Relaxed structures: amorphous SiO2/HfO2 with an oxide layer of 50% Al and 50% Pr

Each slab has the added oxide between SiO2 below and HfO2 above. Learned potentials melted, quenched and relaxed it. DFT then relaxed only its middle, for up to 12 steps.

A slab (Al4Hf24O108Pr4Si24), relaxed in r2SCAN:
164
Lattice="10.5 0 0 0 10.5 0 0 0 29" pbc="T T F"
O 8.34 2.939 5.189
O 9.342 5.638 5.429
O 2.795 9.296 5.62
O 4.373 0.968 5.777
O 0.444 3.66 5.787
O 0.24 7.899 5.753
Si 9.357 4.074 5.875
O 2.63 5.498 5.894
O 7.881 7.636 6.15
O 5.598 9.187 6.2
O 5.832 3.13 6.318
Si 9.432 7.019 6.296
Si 4.148 9.952 6.325
O 2.979 3.093 6.394
Si 1.805 4.212 6.519
O 5.072 6.774 6.487
Si 1.552 8.604 6.492
Si 4.413 2.364 6.626
Si 7.42 2.819 6.598
Si 6.339 7.835 6.764
Si 3.541 6.37 6.942
O 8.438 3.956 7.274
O 2.469 7.542 7.357
O 0.802 9.751 7.356
O 7.462 1.465 7.531
O 9.897 6.681 7.837
O 3.784 10.035 7.917
O 1.189 4.68 7.976
O 4.423 2.023 8.214
O 3.766 5.393 8.217
O 6.7 7.83 8.341
Si 0.62 0.262 8.595
O 9.77 1.144 8.582
O 1.883 1.278 8.596
Si 3.447 0.871 8.779
Si 0.252 5.694 8.837
Si 8.202 1.289 8.985
Si 4.314 5.5 9.734
O 7.606 0.012 9.774
O 7.854 2.614 9.84
O 9.848 4.731 9.777
O 5.905 5.813 9.786
Si 6.813 7.172 9.79
O 0.453 9.757 9.85
O 1.092 6.592 9.936
O 8.292 6.697 10.182
O 3.727 0.556 10.33
O 3.906 4.129 10.526
O 3.79 6.771 10.681
Si 8.995 5.468 10.935
O 6.511 8.348 10.855
Si 7.389 9.724 11.2
Si 7.536 2.962 11.381
Si 0.007 9.656 11.387
Si 0.89 6.831 11.531
O 8.936 9.368 11.647
O 5.946 2.998 11.659
O 7.987 4.505 11.695
Si 4.556 3.711 11.976
O 10.043 6.093 12.013
O 0.872 8.377 11.957
O 0.582 0.467 12.105
Si 3.715 6.532 12.284
O 6.476 10.407 12.3
O 8.309 2.006 12.363
Pr 4.219 10.4 12.381
O 2.095 6.173 12.481
O 4.5 5.186 12.747
O 3.797 2.694 13.002
O 4.164 7.754 13.249
Si 1.075 0.899 13.603
O 0.917 2.511 13.696
O 2.482 0.249 13.941
Pr 9.068 2.524 14.341
O 9.934 4.658 14.392
Pr 1.797 4.472 14.45
O 10.323 0.461 14.603
Al 4.425 2.471 14.687
O 5.634 3.726 14.81
O 5.215 0.92 14.917
Al 4.501 7.421 15.005
O 9.146 7.772 15.162
Al 9.692 6.058 15.377
O 6.074 6.72 15.47
O 3.439 6.143 15.553
O 3.127 2.846 15.82
O 4.432 9.039 15.794
O 0.805 6.057 16.047
Si 5.434 10.307 16.05
O 6.939 9.699 16.201
O 7.741 2.994 16.297
Hf 6.395 4.577 16.311
Pr 10.447 9.505 16.279
O 8.259 5.71 16.404
Hf 7.519 7.779 16.375
O 1.896 8.425 16.726
Hf 2.359 6.463 17.223
O 4.886 0.367 17.55
O 4.956 3.923 17.649
O 2.141 0.827 17.706
O 9.77 1 17.684
Hf 3.09 2.682 17.846
O 9.342 7.672 17.787
O 2.209 4.465 17.915
Hf 3.08 9.543 17.911
O 9.819 4.304 17.992
Hf 8.534 2.646 18.116
O 3.983 7.609 18.074
Al 8.525 5.833 18.241
O 6.9 6.969 18.183
O 7.357 4.484 18.496
O 1.308 9.378 19.031
O 6.82 2.105 19.085
O 1.322 6.417 19.109
Hf 0.422 0.795 19.337
O 1.495 2.576 19.329
Hf 0.69 4.436 19.389
Hf 5.468 7.707 19.393
O 6.62 9.39 19.388
Hf 5.704 3.992 19.518
Hf 10.411 7.893 19.457
Hf 5.706 0.525 19.561
O 4.264 2.435 19.72
O 9.335 6.034 19.84
O 4.067 9.569 19.784
O 9.519 2.404 19.889
O 4.911 5.822 19.913
O 9.506 9.637 19.894
O 2.341 0.722 21.43
O 7.592 0.722 21.42
O 2.341 4.221 21.429
O 7.593 4.221 21.419
O 2.343 7.72 21.43
O 7.594 7.72 21.419
O 4.867 0.716 21.625
O 10.119 0.716 21.621
O 4.867 4.216 21.625
O 10.12 4.218 21.62
O 4.868 7.715 21.623
O 10.121 7.718 21.618
Hf 3.754 2.467 21.916
Hf 9.007 2.467 21.904
Hf 3.754 5.966 21.916
Hf 9.006 5.967 21.904
Hf 3.756 9.466 21.915
Hf 9.007 9.466 21.904
Hf 1.09 0.715 23.012
Hf 6.343 0.715 23.006
Hf 1.089 4.216 23.012
Hf 6.344 4.215 23.006
Hf 1.089 7.716 23.012
Hf 6.343 7.715 23.005
O 2.384 2.47 23.389
O 5.197 2.466 23.438
O 7.637 2.469 23.377
O 10.443 2.466 23.432
O 2.384 5.967 23.388
O 5.196 5.966 23.437
O 7.636 5.968 23.375
O 10.442 5.968 23.434
O 2.384 9.469 23.386
O 5.196 9.465 23.437
O 7.636 9.468 23.374
O 10.442 9.465 23.434

A slab (Al4Hf24O108Pr4Si24), relaxed in r2SCAN:
164
Lattice="10.5 0 0 0 10.5 0 0 0 29" pbc="T T F"
O 6.88 1.986 5.313
O 9.453 3.037 5.302
O 0.9 5.006 5.406
O 8.8 5.603 5.527
O 7.811 8.13 5.548
O 8.746 0.333 5.686
O 3.539 5.602 5.704
O 6.226 5.941 5.806
Si 8.409 1.913 5.888
Si 9.922 4.499 5.922
O 1.839 7.519 5.917
O 4.389 0.881 5.965
O 4.967 3.49 6.011
Si 7.684 6.596 6.149
Si 5.539 1.998 6.235
Si 2.026 5.938 6.17
O 10.185 8.838 6.235
O 2.057 10.131 6.217
Si 4.941 5.082 6.322
Si 8.664 9.329 6.296
Si 1.22 8.806 6.659
Si 3.386 0.126 7.006
O 8.416 2.32 7.46
O 10.035 4.465 7.551
O 3.985 9.291 7.692
O 5.978 1.661 7.781
O 1.813 5.718 7.771
O 7.998 6.759 7.763
O 8.048 9.364 7.816
O 4.933 5.23 7.926
O 3.024 1.074 8.25
O 1.68 3.224 8.348
O 1.264 8.725 8.281
Si 0.859 4.606 8.465
O 5.887 7.891 8.475
Si 7.259 2.281 8.575
Si 7.469 8.053 8.616
Si 4.512 8.521 8.993
Si 2.765 2.363 9.182
O 6.704 3.668 9.189
Si 5.231 4.415 9.332
O 3.427 7.419 9.45
O 4.091 3.229 9.473
O 7.988 1.387 9.709
Si 0.785 9.043 9.807
O 0.196 4.948 9.878
O 9.857 9.804 9.873
O 7.658 8.115 10.213
O 5.237 9.37 10.264
O 0.912 7.543 10.444
Si 8.895 0.421 10.622
O 2.051 1.885 10.557
O 5.252 5.334 10.649
Si 2.441 7.038 10.669
O 1.836 9.802 10.833
Si 6.636 9.041 11.127
O 2.287 5.517 11.191
Si 0.689 5.027 11.405
O 9.987 1.252 11.483
O 7.698 10.25 11.542
Si 0.967 1.913 11.755
O 3.192 7.837 11.9
O 0.669 3.491 11.964
Si 2.654 9.422 12.221
O 10.36 5.75 12.537
O 6.203 8.347 12.505
Pr 5.047 6.428 12.625
O 3.861 10.331 12.605
O 1.45 1.367 13.191
O 1.619 9.023 13.464
O 2.515 3.761 14.121
Pr 0.173 4.306 14.301
O 2.21 6.428 14.351
Pr 5.325 10.344 14.392
Al 2.554 2.025 14.483
Si 2.206 8.017 14.654
O 9.27 2.434 14.836
O 4.765 5.914 14.917
O 3.754 8.456 14.912
O 4.049 1.436 15.002
Al 3.207 5.084 15.043
Pr 10.201 0.146 15.365
O 7.585 4.477 15.62
O 6.174 8.493 15.742
O 1.436 1.644 15.838
O 6.937 1.724 15.815
Si 8.036 2.916 15.761
O 9.11 8.59 15.797
O 1.194 8.377 15.898
O 0.234 5.617 16.116
Al 4.799 7.365 16.055
Al 10.158 7.255 16.37
O 2.929 4.55 16.644
Hf 7.55 8.722 17.166
O 8.476 0.092 17.359
O 8.487 3.014 17.389
O 8.542 6.779 17.358
O 3.461 7.455 17.361
O 5.839 6.649 17.487
Hf 7.148 5.103 17.561
O 0.497 10.331 17.653
Hf 1.694 1.589 17.843
O 0.593 3.394 17.816
O 5.945 3.439 17.833
Hf 1.559 5.163 17.843
O 5.978 10.256 17.77
O 3.05 10.476 17.945
Hf 6.947 1.535 17.967
O 0.572 7.097 17.994
Hf 1.927 8.759 18.122
O 3.076 2.459 18.853
O 8.488 8.625 19.125
Hf 9.624 3.306 19.224
O 8.431 5.02 19.168
O 3.223 5.282 19.168
Hf 4.513 6.918 19.185
Hf 9.6 10.373 19.215
Hf 4.535 3.622 19.279
Hf 9.517 6.835 19.307
Hf 4.599 10.197 19.257
O 8.385 1.601 19.479
O 0.469 1.571 19.624
O 5.581 1.591 19.648
O 3.228 8.558 19.616
O 0.398 5.144 19.703
O 5.781 5.285 19.723
O 5.744 8.566 19.718
O 0.507 8.797 19.741
O 4.563 3.401 21.362
O 9.813 3.397 21.354
O 4.563 6.902 21.361
O 9.811 6.9 21.354
O 4.565 10.404 21.361
O 9.814 10.401 21.358
O 1.843 3.403 21.549
O 7.092 3.404 21.555
O 1.843 6.901 21.554
O 7.093 6.905 21.561
O 1.844 10.4 21.552
O 7.094 10.406 21.556
Hf 0.729 1.651 21.835
Hf 5.978 1.654 21.845
Hf 0.731 5.15 21.836
Hf 5.981 5.154 21.846
Hf 0.731 8.651 21.837
Hf 5.981 8.655 21.844
Hf 3.314 3.401 22.945
Hf 8.568 3.401 22.942
Hf 3.317 6.9 22.946
Hf 8.57 6.901 22.945
Hf 3.316 10.401 22.945
Hf 8.568 10.403 22.944
O 4.614 1.651 23.321
O 9.866 1.652 23.314
O 9.866 5.149 23.311
O 4.615 5.153 23.32
O 9.867 8.646 23.313
O 4.614 8.651 23.317
O 2.171 1.654 23.361
O 7.423 1.655 23.369
O 2.171 5.151 23.366
O 7.425 5.152 23.372
O 2.172 8.652 23.367
O 7.425 8.658 23.371

A slab (Al4Hf24O108Pr4Si24), relaxed in r2SCAN:
164
Lattice="10.5 0 0 0 10.5 0 0 0 30" pbc="T T F"
O 8.882 0.385 5.485
O 0.942 1.291 5.579
O 3.593 0.827 5.712
O 0.524 9.231 5.708
O 6.196 0.616 5.798
O 0.556 6.672 5.94
Si 10.387 0.167 6.065
O 2.601 3.229 6.221
Si 7.65 1.052 6.331
Si 2.325 1.642 6.321
O 7.774 2.646 6.278
O 9.667 4.363 6.436
O 2.803 8.039 6.444
O 5.389 7.23 6.627
Si 1.197 8.036 6.56
Si 4.857 0.524 6.696
O 7.023 5.058 6.701
O 4.294 5.002 7.032
Si 0.125 5.529 7.006
Si 8.195 3.984 7.057
Si 5.708 5.776 7.289
Si 4.173 8.086 7.305
Si 2.924 4.26 7.436
O 4.696 9.592 7.397
O 10.269 0.291 7.676
O 1.544 5.079 7.666
O 7.701 0.554 7.883
O 2.305 1.253 7.924
O 4.858 1.587 7.954
O 9.619 6.216 8.1
O 0.794 8.129 8.158
O 8.791 8.791 8.58
Si 8.999 10.402 8.586
O 8.339 3.732 8.654
Si 3.509 1.893 8.831
O 3.242 3.494 8.841
O 3.883 7.493 8.799
Si 9.894 7.629 8.836
O 5.988 5.991 8.877
Si 4.869 6.76 9.876
O 9.218 0.422 10.077
Si 8.209 3.944 10.211
O 3.777 1.416 10.364
O 10.098 7.301 10.421
O 8.287 5.479 10.569
O 3.943 5.602 10.573
O 6.802 3.347 10.777
O 9.373 2.981 10.896
O 5.24 7.803 11.037
Si 9.22 1.413 11.32
Si 9.154 6.488 11.503
Si 3.892 2.096 11.84
O 3.164 3.511 11.902
Si 3.592 5.063 12.028
O 8.162 7.57 12.14
O 7.814 1.322 12.15
O 10.437 0.948 12.29
Si 6.897 2.688 12.26
O 5.383 2.119 12.517
O 9.825 5.506 12.608
Pr 4.435 9.225 12.624
O 3.157 0.98 12.77
O 2.42 5.851 12.833
O 4.939 5.167 12.964
O 2.232 8.557 13.13
O 7.594 3.662 13.326
Al 9.199 4.316 13.729
Al 7.586 7.997 13.668
Si 2.372 7.144 13.824
O 6.454 9.322 13.818
Si 10.467 1.153 13.881
O 10.168 2.764 14.197
O 4.031 7.29 14.336
Si 2.991 1.115 14.424
Si 5.054 5.952 14.361
O 1.392 0.781 14.634
O 6.529 6.63 14.554
O 9.462 0.316 14.813
O 3.254 2.615 14.895
O 8.857 7.814 14.866
O 4.068 0.079 15.015
O 1.52 6.849 15.2
O 9.325 5.125 15.311
Pr 6.515 0.338 15.614
O 4.381 5.179 15.602
O 8.011 2.131 16.058
Hf 7.84 6.726 16.282
Hf 10.014 2.398 16.358
Pr 10.186 9.179 16.377
O 1.235 3.754 16.524
Hf 0.464 5.554 16.453
O 5.497 2.55 16.639
Hf 3.762 3.427 16.625
O 6.921 4.999 16.837
O 7.706 8.829 16.779
Al 7.135 3.259 17.058
Pr 3.799 7.305 17.091
O 10.334 0.803 17.469
O 9.539 6.793 17.47
O 5.164 9.902 17.519
O 9.214 3.73 17.555
O 3.005 1.801 17.838
O 1.843 6.316 17.806
O 2.465 9.289 17.77
Al 3.646 0.135 17.93
O 6.164 7.146 17.86
O 4.175 4.95 18.181
O 7.871 0.188 18.537
Hf 6.769 9.123 18.533
O 6.931 3.497 18.834
Hf 6.092 5.29 18.775
O 10.366 8.964 18.943
Hf 9.654 0.53 19.491
O 0.252 2.438 19.502
Hf 9.096 3.779 19.54
O 0.141 5.191 19.542
O 3.583 0.169 19.737
Hf 2.177 5.643 19.69
Hf 9.667 7.123 19.658
O 3.573 7.32 19.671
Hf 2.158 1.906 19.769
Hf 1.944 8.984 19.772
O 7.982 5.626 19.853
O 7.911 8.381 19.996
O 2.93 3.738 20.086
O 8.378 1.975 20.225
O 1.097 0.211 20.326
O 1.088 7.282 20.432
O 5.515 5.429 20.871
O 5.562 9.018 20.922
O 5.484 1.983 21.109
O 8.994 10.482 21.548
O 8.929 3.902 21.637
O 9.043 7.088 21.631
Hf 4.491 7.279 21.633
Hf 4.559 0.219 21.668
O 3.071 1.885 21.707
Hf 4.462 3.682 21.665
O 3.132 5.59 21.708
O 3.094 8.956 21.689
Hf 7.456 1.964 21.964
Hf 7.455 5.468 21.963
Hf 7.456 8.965 21.967
O 6.565 0.215 22.589
O 0.541 1.955 22.62
O 6.567 3.716 22.582
O 0.54 5.461 22.623
O 6.565 7.215 22.59
O 0.539 8.959 22.632
Hf 9.977 0.213 23.336
Hf 9.979 3.714 23.324
Hf 9.978 7.214 23.332
O 3.618 0.211 23.51
O 3.62 3.715 23.508
O 3.622 7.214 23.52
Hf 2.291 1.96 23.557
Hf 2.292 5.462 23.559
Hf 2.292 8.959 23.562
O 8.763 1.963 23.683
O 8.761 5.457 23.679
O 8.761 8.959 23.689
O 1.252 0.214 24.405
O 1.252 3.708 24.396
O 1.251 7.208 24.404

A slab (Al4Hf24O108Pr4Si24), relaxed in r2SCAN:
164
Lattice="10.5 0 0 0 10.5 0 0 0 29" pbc="T T F"
O 8.595 2.858 5.257
O 0.786 3.398 5.434
O 10.207 0.818 5.522
O 5.875 2.416 5.579
O 2.65 5.409 5.596
O 3.262 2.797 5.732
O 3.583 8.041 5.806
O 1.741 9.798 5.798
Si 10.053 2.413 5.86
O 4.184 0.282 6.018
Si 2.167 3.931 6.137
Si 7.246 3.088 6.159
O 9.866 8.601 6.216
Si 4.482 1.883 6.263
Si 0.245 10.005 6.332
O 7.181 4.684 6.441
O 5.073 6.066 6.37
Si 3.532 6.531 6.41
O 7.477 7.368 6.407
Si 3.209 9.513 6.393
Si 6.567 6.095 6.944
Si 8.673 8.107 7.24
O 10.048 2.59 7.47
O 7.49 2.323 7.568
O 2.063 4.099 7.771
O 4.572 2.184 7.852
O 2.935 6.519 7.93
O 0.291 10.341 7.922
O 3.147 9.309 7.995
O 8.343 9.506 8.034
Si 8.811 2.454 8.49
O 8.938 7.068 8.509
O 6.499 6.269 8.565
Si 2.335 5.307 8.842
Si 9.527 10.202 8.932
Si 3.933 2.749 9.31
O 8.889 1.094 9.397
O 2.548 1.887 9.5
Si 7.744 6.755 9.538
O 3.52 4.387 9.6
O 0.924 5.676 9.559
Si 3.483 9.122 9.57
O 8.867 3.551 9.696
O 4.946 8.41 9.653
O 2.265 8.246 10.126
O 9.766 9.273 10.218
O 5.001 2.316 10.449
O 7.343 8.028 10.432
O 0.401 2.375 10.644
O 8.672 5.894 10.551
O 3.715 10.373 10.58
Si 10.297 5.953 10.704
Si 1.723 1.467 10.828
Si 5.912 8.598 10.929
Al 0.861 8.841 10.879
Si 9.719 3.305 11.08
O 1.114 0.035 11.233
Al 4.92 0.853 11.377
O 6.287 10.157 11.39
O 0.266 7.247 11.545
O 10.415 4.662 11.731
O 2.463 2.058 12.148
O 8.829 2.594 12.238
O 5.495 7.702 12.155
Pr 8.576 10.216 12.354
O 3.181 6.919 13.064
O 4.564 1.04 13.172
Si 2.977 1.329 13.491
Si 4.712 7.175 13.491
Pr 1.173 6.371 13.593
O 0.07 8.896 13.629
O 2.366 10.325 13.707
Si 8.379 2.658 13.833
O 7.563 1.294 13.919
O 5.32 5.741 13.917
O 7.657 9.169 14.044
O 7.75 4.078 14.313
Si 1.244 9.539 14.54
O 4.877 8.349 14.594
O 2.458 2.187 14.747
O 9.742 2.672 14.764
O 9.721 6.083 14.788
Al 6.248 4.843 15.02
Pr 5.873 10.313 14.964
O 1.96 8.218 15.218
Pr 8.7 7.939 15.6
O 0.637 10.461 15.719
O 5.64 3.42 15.835
Hf 9.265 4.53 15.921
Hf 0.901 2.073 16.016
O 6.967 6.262 16.003
O 0.584 3.909 16.617
O 1.918 6.071 16.573
Si 2.439 7.568 16.647
O 6.388 9.057 17.114
O 3.954 7.754 17.25
O 7.899 3.997 17.266
O 2.037 1.361 17.498
O 9.635 5.758 17.507
Hf 5.92 7.039 17.549
O 9.607 8.916 17.512
O 7.192 1.269 17.598
O 9.978 1.416 17.61
O 4.79 1.26 17.732
Hf 6.087 3.039 17.692
O 5.303 5.097 17.839
O 1.754 8.536 17.762
Hf 0.706 10.285 18.018
Hf 0.955 5.192 18.319
Al 6.129 10.416 18.303
O 2.445 3.733 18.739
O 7.497 6.886 18.822
Hf 3.328 1.624 19.031
Hf 8.597 1.418 19.07
Hf 8.533 4.928 19.13
Hf 3.888 5.059 19.243
O 2.357 6.439 19.213
Hf 8.782 8.413 19.232
Hf 3.309 8.491 19.265
O 10.21 3.835 19.434
O 7.552 10.125 19.401
O 2.293 10.323 19.437
O 7.534 3.156 19.488
O 4.843 9.959 19.51
O 4.8 3.173 19.586
O 4.863 6.976 19.602
O 10.051 6.761 19.703
O 10.075 10.261 19.683
O 3.681 1.531 21.288
O 8.931 1.537 21.282
O 3.677 5.034 21.286
O 8.926 5.036 21.283
O 3.68 8.534 21.289
O 8.929 8.528 21.285
O 0.957 1.53 21.484
O 6.209 1.531 21.475
O 0.955 5.031 21.488
O 6.205 5.031 21.476
O 0.957 8.525 21.487
O 6.206 8.531 21.477
Hf 5.091 3.28 21.767
Hf 10.342 3.28 21.77
Hf 5.09 6.781 21.765
Hf 10.34 6.778 21.776
Hf 5.09 10.281 21.77
Hf 10.344 10.278 21.769
Hf 2.428 1.528 22.873
Hf 7.678 1.531 22.865
Hf 2.429 5.029 22.874
Hf 7.675 5.03 22.867
Hf 2.428 8.527 22.876
Hf 7.675 8.53 22.868
O 3.721 3.28 23.239
O 8.969 3.283 23.238
O 3.724 6.781 23.242
O 8.97 6.78 23.247
O 3.722 10.283 23.245
O 8.97 10.284 23.236
O 1.28 3.279 23.3
O 6.528 3.281 23.293
O 1.281 6.778 23.306
O 6.528 6.781 23.291
O 1.279 10.277 23.299
O 6.529 10.281 23.294

A slab (Al4Hf24O108Pr4Si24), relaxed in r2SCAN:
164
Lattice="10.5 0 0 0 10.5 0 0 0 29" pbc="T T F"
O 2.804 2.815 5.369
O 8.186 3.61 5.35
O 5.684 2.677 5.516
O 4.209 0.537 5.58
O 9.304 6.249 5.607
O 7.726 0.898 5.734
O 0.268 4.088 5.69
O 0.856 7.983 5.792
Si 4.201 2.12 5.942
Si 7.235 2.443 6.025
Si 9.264 4.665 6.023
O 8.827 8.846 6.033
O 6.186 9.282 6.013
O 3.549 8.567 6.1
Si 1.425 3.113 6.261
Si 9.853 7.605 6.343
Si 4.667 9.713 6.401
Si 7.643 9.903 6.426
O 0.707 1.694 6.654
Si 2.077 8.446 6.775
O 1.689 9.894 7.38
O 4.124 2.274 7.548
O 7.365 2.613 7.647
O 1.978 3.761 7.646
O 8.797 4.752 7.578
Si 0.971 0.713 7.937
O 2.145 7.383 8.008
O 10.065 7.369 7.969
O 4.688 10.034 7.989
O 7.71 10.076 8.036
Si 2.926 2.761 8.515
Si 7.881 3.848 8.565
O 10.11 0.345 8.7
Si 6.165 10.29 8.847
O 1.993 1.491 8.945
Si 0.854 7.152 8.972
O 0.623 5.554 9.314
O 9.224 3.339 9.402
O 6.033 1.234 9.577
O 7.025 4.687 9.639
O 3.306 3.735 9.696
O 6.304 9.2 10.027
Si 10.26 4.418 10.115
O 8.997 9.091 10.262
Si 9.976 10.349 10.281
O 0.876 7.793 10.404
O 7.394 6.989 10.607
Si 7.56 8.548 10.812
O 0.769 3.497 10.906
Si 7.643 5.452 10.989
Si 5.881 1.923 11.063
O 5.286 3.409 11.077
Si 3.902 4.188 11.104
O 9.231 5.225 11.115
O 0.948 10.087 11.138
O 9.441 0.956 11.34
O 4.081 5.804 11.283
O 7.383 2.406 11.499
Si 1.406 8.552 11.7
O 3.002 8.243 11.863
O 5.011 0.944 11.987
Pr 1.234 1.956 12.312
O 3.059 3.548 12.327
Si 8.478 1.739 12.432
O 6.989 5.173 12.445
O 7.556 8.944 12.361
Si 3.832 6.91 12.475
O 5.092 7.706 13.1
O 0.784 8.147 13.119
O 9.605 2.527 13.27
O 7.523 0.859 13.417
O 3.082 6.059 13.654
Si 7.856 9.79 13.703
Pr 4.475 10.308 13.832
Si 6.834 4.854 14.032
O 9.375 9.837 14.078
Hf 3.474 3.822 14.321
O 5.444 4.05 14.311
O 1.808 10.439 14.266
Al 0.425 9.288 14.43
O 1.469 2.954 14.504
O 8.093 4.119 14.709
Al 5.814 7.747 14.744
O 6.702 9.279 14.703
O 3.765 1.825 14.82
O 6.545 6.198 14.932
Hf 9.862 3.361 15.255
Pr 1.977 6.74 15.619
O 4.395 8.49 15.564
Hf 2.049 1.333 15.772
O 10.407 1.485 15.94
O 0.178 5.096 15.906
O 3.171 4.688 16.045
O 0.383 8.5 15.96
Pr 5.256 5.189 16.955
O 3.434 0.24 17.253
O 6.2 7.334 17.28
O 1.736 2.437 17.364
O 9.084 3.442 17.359
O 5.861 3.006 17.548
O 3.513 6.966 17.459
O 8.874 7.077 17.472
Al 10.061 8.639 17.631
Hf 4.833 8.736 17.645
O 8.917 10.246 17.564
O 5.942 10.465 17.596
Hf 10.041 5.465 17.821
Hf 10.23 1.336 17.979
O 0.767 7.228 18.134
O 0.819 9.985 18.097
Al 5.199 1.485 18.166
O 1.202 4.919 18.865
O 6.569 5.185 18.925
Hf 7.473 3.338 18.97
Hf 7.478 7.039 18.979
Hf 7.513 10.302 19.049
Hf 2.411 0.073 19.059
Hf 2.349 3.314 19.079
Hf 2.439 6.658 19.069
O 3.801 1.715 19.354
O 8.913 1.671 19.448
O 3.659 4.996 19.431
O 3.408 8.714 19.35
O 6.285 8.664 19.361
O 6.466 1.576 19.46
O 8.982 5.107 19.488
O 8.96 8.622 19.496
O 1.133 1.654 19.563
O 2.539 3.373 21.14
O 7.79 3.381 21.144
O 2.545 6.879 21.14
O 7.793 6.878 21.145
O 2.543 10.384 21.144
O 7.794 10.378 21.144
O 5.068 3.376 21.337
O 10.318 3.379 21.34
O 5.071 6.879 21.341
O 10.321 6.877 21.334
O 5.072 10.379 21.335
O 10.32 10.378 21.342
Hf 3.953 1.627 21.628
Hf 9.206 1.628 21.628
Hf 3.957 5.127 21.623
Hf 9.204 5.128 21.628
Hf 3.958 8.629 21.625
Hf 9.206 8.627 21.628
Hf 1.292 3.377 22.727
Hf 6.539 3.377 22.728
Hf 1.292 6.876 22.723
Hf 6.543 6.877 22.731
Hf 1.292 10.378 22.729
Hf 6.541 10.378 22.728
O 2.585 1.629 23.103
O 7.833 1.63 23.099
O 2.587 5.127 23.094
O 7.836 5.129 23.103
O 2.586 8.63 23.095
O 7.836 8.628 23.101
O 0.143 1.628 23.155
O 5.392 1.627 23.154
O 0.145 5.13 23.153
O 5.394 5.128 23.152
O 0.145 8.625 23.154
O 5.395 8.631 23.156

A slab (Al4Hf24O108Pr4Si24), relaxed in r2SCAN:
164
Lattice="10.5 0 0 0 10.5 0 0 0 29" pbc="T T F"
O 7.322 1.73 5.294
O 6.641 9.567 5.374
O 9.236 10.458 5.403
O 0.609 8.67 5.519
O 7.77 4.581 5.612
O 7.495 7.1 5.56
Si 7.697 0.242 5.846
O 1.306 0.767 5.762
O 10.034 6.24 5.825
O 2.22 6.694 6.019
O 4.83 7.526 5.961
Si 6.352 8.117 6.106
Si 0.179 10.134 6.057
O 3.028 2.708 6.233
Si 7.357 3.101 6.2
Si 8.454 5.959 6.202
O 4.219 4.967 6.322
Si 0.727 7.261 6.319
Si 3.73 6.478 6.586
O 5.844 3.1 6.818
Si 1.938 1.7 6.934
Si 4.263 3.494 6.989
O 8.655 2.882 7.129
O 7.672 0.173 7.48
O 0.671 2.4 7.735
O 6.643 8.289 7.689
O 0.143 10.117 7.687
O 8.443 6.073 7.835
O 0.541 7.594 7.92
O 2.887 0.908 8.021
O 3.634 6.554 8.184
Si 9.725 2.888 8.316
Si 7.491 9.409 8.489
O 3.903 3.24 8.581
Si 0.024 8.908 8.768
O 10.012 4.357 8.951
O 8.909 8.853 9.018
Si 8.923 5.481 9.213
Si 3.426 1.833 9.269
O 9.221 1.77 9.377
O 4.385 8.745 9.435
Si 4.087 7.144 9.672
O 6.661 9.864 9.834
O 7.622 4.804 9.885
O 4.574 0.951 9.971
O 5.494 6.364 10.143
O 9.587 6.54 10.208
O 0.715 9.178 10.194
Si 5.085 9.915 10.326
O 2.325 2.278 10.384
Si 6.606 5.529 10.926
O 3.13 7.026 10.94
Si 9.249 1.721 10.959
O 10.374 2.755 11.505
O 9.718 0.317 11.644
O 7.844 2.143 11.6
Si 1.519 2.749 11.706
Si 0.032 9.395 11.653
O 6.107 4.28 11.831
Si 9.163 6.74 11.755
O 7.562 6.467 11.886
O 4.707 9.737 11.898
O 9.411 8.302 12.046
O 1.773 4.301 12.127
Si 6.982 3.125 12.595
O 10.05 5.717 12.629
O 1.174 9.243 12.798
O 1.786 1.78 12.947
Pr 3.327 8.005 13.011
Si 0.904 5.071 13.27
O 5.939 2.26 13.424
Pr 3.971 1.163 13.572
O 7.988 3.645 13.727
Pr 9.798 1.888 14.04
O 1.826 6.193 13.974
O 0.44 4.008 14.45
Al 0.445 9.09 14.463
O 10.101 7.558 14.691
O 9.97 10.406 14.757
O 3.846 9.932 14.852
O 4.551 7.463 14.979
O 6.983 6.228 15.272
Al 8.599 6.98 15.421
O 1.841 8.52 15.428
O 4.574 2.185 15.662
Pr 6.561 3.399 15.65
Hf 1.133 6.709 15.94
Si 5.553 6.652 15.931
O 1.745 2.158 16.137
O 8.645 2.231 16.126
Al 0.868 3.632 16.143
O 9.536 5.656 16.2
O 4.881 5.271 16.448
O 8.297 8.339 16.433
O 1.97 4.907 16.504
Hf 3.709 8.975 16.545
Hf 3.379 1.692 17.165
O 5.557 7.629 17.285
O 2.817 7.082 17.401
O 2.44 10.306 17.438
O 4.886 0.039 17.492
Al 3.398 5.204 17.552
O 10.348 3.596 17.682
O 10.306 0.092 17.783
O 0.161 7.24 17.777
Hf 8.985 1.65 17.988
O 4.111 3.515 18.018
Hf 9.166 8.882 18.044
Hf 9.104 5.517 18.135
O 7.287 4.737 18.234
O 6.998 2.144 18.372
O 7.91 10.338 18.622
O 8.134 7.216 18.912
Hf 6.004 0.238 19.097
O 2.171 1.879 19.052
O 2.327 5.22 19.123
Hf 5.771 3.588 19.176
Hf 6.176 7.123 19.191
Hf 1.344 10.457 19.182
Hf 1.115 3.554 19.349
Hf 1.519 7.189 19.317
O 2.486 8.838 19.567
O 10.094 2.022 19.734
O 5.091 5.495 19.686
O 5.394 8.86 19.716
O 4.953 1.808 19.808
O 10.267 5.294 19.751
O 10.427 8.835 19.757
O 0.995 0.118 21.391
O 6.244 0.118 21.38
O 0.994 3.616 21.387
O 6.242 3.621 21.38
O 0.996 7.122 21.386
O 6.244 7.118 21.378
O 3.717 0.122 21.573
O 8.97 0.119 21.58
O 3.713 3.619 21.572
O 8.968 3.62 21.58
O 3.718 7.12 21.58
O 8.966 7.122 21.575
Hf 4.833 1.871 21.86
Hf 10.085 1.87 21.872
Hf 4.83 5.369 21.862
Hf 10.081 5.372 21.866
Hf 4.833 8.871 21.86
Hf 10.085 8.87 21.871
Hf 2.251 0.119 22.971
Hf 7.497 0.118 22.966
Hf 2.247 3.618 22.97
Hf 7.494 3.619 22.966
Hf 2.247 7.119 22.971
Hf 7.494 7.119 22.965
O 0.952 1.871 23.348
O 6.201 1.872 23.333
O 0.949 5.373 23.338
O 6.197 5.37 23.337
O 0.955 8.868 23.346
O 6.201 8.87 23.334
O 3.396 1.869 23.389
O 8.642 1.869 23.393
O 3.391 5.365 23.39
O 8.639 5.372 23.39
O 3.397 8.873 23.389
O 8.643 8.867 23.393
